Relaxed structures: I4/mcm W2B(101) on I4/m Nb5Se4(110)

5 cells of W2B(101) on 4 of Nb5Se4(110), with [10-1] along [1-1-1]; the film is strained by −0.7% and −3.9% in the plane and +1.9% along its normal. The learned potential PET-MAD placed the film on the substrate, for up to three pairs of terminations. DFT then relaxed up to 6 Å on each side of the interface, with the rest of the substrate held and the rest of the film rigid, and the same atoms of each slab alone.

The interface (35 B, 40 Nb, 32 Se and 70 W atoms), relaxed in r2SCAN+rVV10:
177
Lattice="-1.7221 7.0034 0 -13.7772 0 0 0 0 38.4" pbc="T T F"
Se -13.777 5.51 6.701
Se -10.333 5.51 6.701
Se -6.889 5.51 6.701
Se -3.445 5.51 6.701
Nb -13.777 0.494 7.13
Nb -10.332 0.494 7.13
Nb -6.888 0.494 7.13
Nb -3.444 0.494 7.13
Se -12.053 2.446 7.396
Se -8.609 2.446 7.396
Se -5.165 2.446 7.396
Se -1.721 2.446 7.396
Nb -12.054 4.702 8.645
Nb -8.609 4.702 8.645
Nb -5.165 4.702 8.645
Nb -1.721 4.702 8.645
Nb -13.776 6.944 9.114
Nb -10.332 6.944 9.114
Nb -6.888 6.944 9.114
Nb -3.443 6.944 9.114
Nb -13.777 2.243 9.496
Nb -10.333 2.243 9.496
Nb -6.888 2.243 9.496
Nb -3.444 2.243 9.496
Se -13.777 4.592 10.689
Se -10.333 4.592 10.689
Se -6.889 4.592 10.689
Se -3.444 4.592 10.689
Nb -12.055 6.522 11.313
Nb -8.611 6.522 11.313
Nb -5.166 6.522 11.313
Nb -1.722 6.522 11.313
Se -12.055 1.567 11.44
Se -8.611 1.567 11.44
Se -5.166 1.567 11.44
Se -1.722 1.567 11.44
Se -12.055 5.437 13.682
Se -8.611 5.437 13.682
Se -5.166 5.437 13.682
Se -1.722 5.437 13.682
Nb -12.055 0.481 13.809
Nb -8.611 0.481 13.809
Nb -5.166 0.481 13.809
Nb -1.722 0.481 13.809
Se -13.75 2.433 14.355
Se -10.293 2.406 14.458
Se -6.858 2.389 14.533
Se -3.479 2.408 14.506
Nb -13.719 4.762 15.528
Nb -10.324 4.784 15.596
Nb -3.542 4.803 15.589
Nb -6.82 4.794 15.698
Nb -13.747 0.074 15.918
Nb -10.329 0.032 16.03
Nb -6.834 0.006 16.134
Nb -3.466 0.051 16.169
Nb -12.068 2.319 16.448
Nb -1.651 2.386 16.405
Nb -8.596 2.256 16.53
Nb -5.128 2.458 16.579
Se -1.674 4.731 17.495
Se -8.666 4.609 17.696
Se -12.122 4.678 17.66
Se -5.098 4.783 18.095
Nb -3.171 6.743 18.149
Nb -13.796 6.65 18.225
Se -6.938 1.5 18.426
Se -3.277 1.738 18.361
Se -13.741 1.812 18.372
Se -10.355 1.77 18.408
Nb -10.428 6.515 18.417
Nb -7.045 6.387 18.892
W -8.712 4.625 20.323
W -5.253 1.773 20.366
W -10.44 0.351 20.482
W -13.82 3.264 20.476
W -3.535 5.904 20.516
B -10.746 5.565 20.711
B -2.117 4.108 20.766
W -5.915 4.641 20.838
B -5.61 6.987 20.818
W -7.617 0.463 20.902
B -12.483 1.398 20.868
W -2.469 1.803 20.893
B -7.303 2.88 20.894
W -11.067 3.195 20.92
W -14.599 5.983 20.904
W -0.417 0.892 22.214
W -9.034 2.306 22.187
W -3.836 3.656 22.195
W -12.454 5.102 22.184
W -7.324 6.459 22.191
B -4.166 1.308 22.382
B -12.754 2.731 22.443
B -7.585 4.117 22.358
B -2.442 5.552 22.541
B -11.039 6.96 22.457
W -6.198 2.338 22.807
W -1.069 3.721 22.828
W -9.658 5.158 22.77
W -4.526 6.544 22.823
W -11.395 0.938 22.857
W -7.677 0.519 24.039
W -11.11 3.326 24.036
W -5.972 4.703 24.029
W -2.511 1.891 24.059
W -14.558 6.097 24.057
B -1.125 0.073 24.376
B -9.732 1.505 24.396
B -4.566 2.901 24.397
B -13.177 4.283 24.373
B -8.022 5.708 24.395
W -4.916 0.569 24.602
W -13.533 1.957 24.617
W -8.36 3.378 24.598
W -3.204 4.755 24.623
W -11.802 6.162 24.619
W -11.436 1.053 25.901
W -6.27 2.454 25.901
W -1.103 3.854 25.901
W -9.714 5.255 25.901
W -4.548 6.656 25.901
B -6.627 0.146 26.187
B -1.46 1.547 26.187
B -10.071 2.947 26.187
B -4.904 4.348 26.187
B -13.515 5.749 26.187
W -8.693 1.107 26.479
W -3.527 2.508 26.479
W -12.137 3.909 26.479
W -6.971 5.31 26.479
W -1.804 6.71 26.479
W -4.936 0.662 27.726
W -13.547 2.062 27.726
W -8.381 3.463 27.726
W -3.214 4.864 27.726
W -11.825 6.264 27.726
B -12.159 0.232 28.061
B -6.992 1.633 28.061
B -1.826 3.034 28.061
B -10.437 4.434 28.061
B -5.27 5.835 28.061
W -2.166 0.713 28.301
W -10.777 2.114 28.301
W -5.61 3.514 28.301
W -14.221 4.915 28.301
W -9.055 6.316 28.301
W -8.717 1.196 29.57
W -3.551 2.596 29.57
W -12.162 3.997 29.57
W -6.995 5.398 29.57
W -1.829 6.798 29.57
B -3.879 0.266 29.762
B -12.49 1.667 29.762
B -7.324 3.067 29.762
B -2.157 4.468 29.762
B -10.768 5.869 29.762
W -5.963 1.22 30.234
W -0.796 2.62 30.234
W -9.407 4.021 30.234
W -4.24 5.422 30.234
W -12.851 6.822 30.234
W -2.269 0.785 31.409
W -10.88 2.186 31.409
W -5.714 3.587 31.409
W -14.324 4.987 31.409
W -9.158 6.388 31.409
B -9.457 0.396 31.775
W -13.335 0.853 31.825
B -4.29 1.796 31.775
W -8.168 2.253 31.825
B -12.901 3.197 31.775
W -3.002 3.654 31.825
B -7.735 4.598 31.775
W -11.612 5.055 31.825
B -2.568 5.998 31.775
W -6.446 6.455 31.825

The strained slab of I4/mcm W2B(101) alone (35 B and 70 W atoms), relaxed in r2SCAN+rVV10:
105
Lattice="-1.7221 7.0034 0 -13.7772 0 0 0 0 25.6" pbc="T T F"
W -10.282 0.383 7.167
B -12.33 1.274 7.242
W -5.116 1.783 7.167
B -7.163 2.674 7.242
W -13.726 3.184 7.167
B -1.997 4.075 7.242
W -8.56 4.585 7.167
B -10.607 5.476 7.242
W -3.393 5.985 7.167
B -5.441 6.876 7.242
W -7.601 0.391 7.596
W -2.435 1.792 7.596
W -11.046 3.192 7.596
W -5.879 4.593 7.596
W -14.49 5.994 7.596
W -0.272 0.952 8.771
W -8.883 2.352 8.771
W -3.716 3.753 8.771
W -12.327 5.154 8.771
W -7.161 6.554 8.771
B -9.219 0.027 9.192
B -4.052 1.428 9.192
B -12.663 2.829 9.192
B -7.496 4.229 9.192
B -2.33 5.63 9.192
W -11.303 0.964 9.413
W -6.137 2.365 9.413
W -0.97 3.766 9.413
W -9.581 5.166 9.413
W -4.415 6.567 9.413
W -7.519 0.508 10.671
W -2.353 1.909 10.671
W -10.963 3.31 10.671
W -5.797 4.71 10.671
W -14.408 6.111 10.671
B -0.985 0.051 10.933
B -9.596 1.452 10.933
B -4.429 2.853 10.933
B -13.04 4.253 10.933
B -7.874 5.654 10.933
W -4.802 0.549 11.242
W -13.413 1.95 11.242
W -8.246 3.35 11.242
W -3.08 4.751 11.242
W -11.691 6.152 11.242
W -11.302 1.062 12.515
W -6.136 2.463 12.515
W -0.97 3.864 12.515
W -9.58 5.264 12.515
W -4.414 6.665 12.515
B -6.493 0.155 12.802
B -1.327 1.556 12.802
B -9.937 2.957 12.802
B -4.771 4.357 12.802
B -13.382 5.758 12.802
W -8.559 1.117 13.094
W -3.393 2.517 13.094
W -12.004 3.918 13.094
W -6.837 5.319 13.094
W -1.671 6.719 13.094
W -4.803 0.671 14.34
W -13.414 2.072 14.34
W -8.247 3.472 14.34
W -3.081 4.873 14.34
W -11.691 6.274 14.34
B -12.025 0.241 14.675
B -6.859 1.642 14.675
B -1.692 3.043 14.675
B -10.303 4.444 14.675
B -5.136 5.844 14.675
W -2.032 0.722 14.916
W -10.643 2.123 14.916
W -5.477 3.523 14.916
W -14.087 4.924 14.916
W -8.921 6.325 14.916
W -8.584 1.205 16.184
W -3.417 2.606 16.184
W -12.028 4.006 16.184
W -6.862 5.407 16.184
W -1.695 6.808 16.184
B -3.746 0.275 16.376
B -12.356 1.676 16.376
B -7.19 3.077 16.376
B -2.023 4.477 16.376
B -10.634 5.878 16.376
W -5.829 1.229 16.848
W -0.662 2.629 16.848
W -9.273 4.03 16.848
W -4.107 5.431 16.848
W -12.717 6.831 16.848
W -2.136 0.794 18.024
W -10.746 2.195 18.024
W -5.58 3.596 18.024
W -14.191 4.997 18.024
W -9.024 6.397 18.024
B -9.323 0.405 18.389
W -13.201 0.862 18.439
B -4.157 1.805 18.389
W -8.034 2.263 18.439
B -12.767 3.206 18.389
W -2.868 3.663 18.439
B -7.601 4.607 18.389
W -11.479 5.064 18.439
B -2.434 6.007 18.389
W -6.312 6.465 18.439
